Relaxed surfaces of La2IrGe (P21/m)

Miller indices refer to the conventional cell with roughly a = 6.1 Å, b = 4.2 Å, c = 8.6 Å, beta = 110.1°. A slab's termination, or an adsorbate's site, needn't be the most stable one. Unless it was free, the lattice is the bulk crystal's, which may come from another functional.

A (10-1) slab (4 Ge, 4 Ir and 8 La atoms), relaxed in r2SCAN:
16
Lattice="4.2465 0 0 0 8.5845 0 0 0 24.4623" pbc="T T F"
La 3.185 2.967 7.842
La 3.185 7.594 7.928
Ge 1.062 5.281 8.445
Ir 1.062 1.016 8.82
Ir 3.185 5.369 10.148
Ge 3.185 1.081 10.285
La 1.062 3.406 10.92
La 1.062 7.315 10.98
La 3.185 0.797 13.542
La 3.185 5.472 13.482
Ge 1.062 3.121 14.177
Ir 1.062 7.418 14.314
Ir 3.185 3.187 15.642
Ge 3.185 7.506 16.017
La 1.062 5.193 16.534
La 1.062 1.236 16.621

A (10-1) slab with CH3 added as an adsorbate (1 C, 8 Ge, 3 H, 8 Ir and 16 La atoms), relaxed in r2SCAN with the first 16 atoms held:
36
Lattice="8.4929 0 0 0 8.5845 0 0 0 24.4623" pbc="T T F"
La 3.185 2.967 6.592
La 7.431 2.967 6.592
La 3.185 7.594 6.678
La 7.431 7.594 6.678
Ge 1.062 5.281 7.195
Ge 5.308 5.281 7.195
Ir 1.062 1.016 7.57
Ir 5.308 1.016 7.57
Ir 3.185 5.369 8.898
Ir 7.431 5.369 8.898
Ge 3.185 1.081 9.035
Ge 7.431 1.081 9.035
La 1.062 3.406 9.67
La 5.308 3.406 9.67
La 1.062 7.315 9.73
La 5.308 7.315 9.73
La 3.184 5.487 12.229
La 7.431 5.472 12.216
La 3.177 0.786 12.28
La 7.421 0.809 12.285
Ge 1.2 3.127 13.015
Ge 5.151 3.122 12.958
Ir 1.073 7.427 13.041
Ir 5.3 7.424 13.005
Ir 7.423 3.156 14.145
Ir 3.279 3.166 14.819
Ge 3.199 7.485 14.783
Ge 7.429 7.479 14.752
La 5.336 1.179 15.345
La 1.064 5.238 15.281
La 5.337 5.194 15.258
La 1.049 1.14 15.363
C 2.429 3.205 16.834
H 1.308 3.21 16.957
H 2.741 4.077 17.431
H 2.736 2.353 17.461

A (10-1) slab with CH3 added as an adsorbate (1 C, 8 Ge, 3 H, 8 Ir and 16 La atoms), relaxed in r2SCAN with the first 16 atoms held:
36
Lattice="8.4929 0 0 0 8.5845 0 0 0 24.4623" pbc="T T F"
La 3.185 2.967 6.592
La 7.431 2.967 6.592
La 3.185 7.594 6.678
La 7.431 7.594 6.678
Ge 1.062 5.281 7.195
Ge 5.308 5.281 7.195
Ir 1.062 1.016 7.57
Ir 5.308 1.016 7.57
Ir 3.185 5.369 8.898
Ir 7.431 5.369 8.898
Ge 3.185 1.081 9.035
Ge 7.431 1.081 9.035
La 1.062 3.406 9.67
La 5.308 3.406 9.67
La 1.062 7.315 9.73
La 5.308 7.315 9.73
La 3.185 5.485 12.232
La 3.185 0.783 12.265
La 7.431 0.802 12.305
La 7.431 5.468 12.255
Ge 1.175 3.12 12.956
Ge 5.194 3.12 12.956
Ir 1.07 7.423 13.049
Ir 5.3 7.423 13.049
Ir 7.431 3.159 14.231
Ir 3.185 3.191 14.666
Ge 3.185 7.501 14.781
Ge 7.431 7.491 14.785
La 1.065 5.202 15.301
La 5.305 5.202 15.301
La 1.049 1.193 15.368
La 5.321 1.193 15.368
C 3.185 3.319 16.829
H 3.185 2.338 17.344
H 2.323 3.829 17.32
H 4.047 3.829 17.32

A (10-1) slab (8 Ge, 8 Ir and 16 La atoms), relaxed in r2SCAN with the first 16 atoms held:
32
Lattice="8.4929 0 0 0 8.5845 0 0 0 24.4623" pbc="T T F"
La 3.185 2.967 6.592
La 7.431 2.967 6.592
La 3.185 7.594 6.678
La 7.431 7.594 6.678
Ge 1.062 5.281 7.195
Ge 5.308 5.281 7.195
Ir 1.062 1.016 7.57
Ir 5.308 1.016 7.57
Ir 3.185 5.369 8.898
Ir 7.431 5.369 8.898
Ge 3.185 1.081 9.035
Ge 7.431 1.081 9.035
La 1.062 3.406 9.67
La 5.308 3.406 9.67
La 1.062 7.315 9.73
La 5.308 7.315 9.73
La 3.184 5.481 12.222
La 7.432 5.482 12.241
La 3.183 0.778 12.268
La 7.432 0.783 12.307
Ge 1.16 3.118 12.95
Ge 5.207 3.118 12.943
Ir 1.077 7.414 13.016
Ir 5.293 7.415 13.018
Ir 7.427 3.148 14.181
Ir 3.182 3.158 14.668
Ge 3.186 7.472 14.754
Ge 7.437 7.474 14.787
La 1.097 5.164 15.299
La 5.281 5.167 15.291
La 1.102 1.196 15.376
La 5.277 1.193 15.367
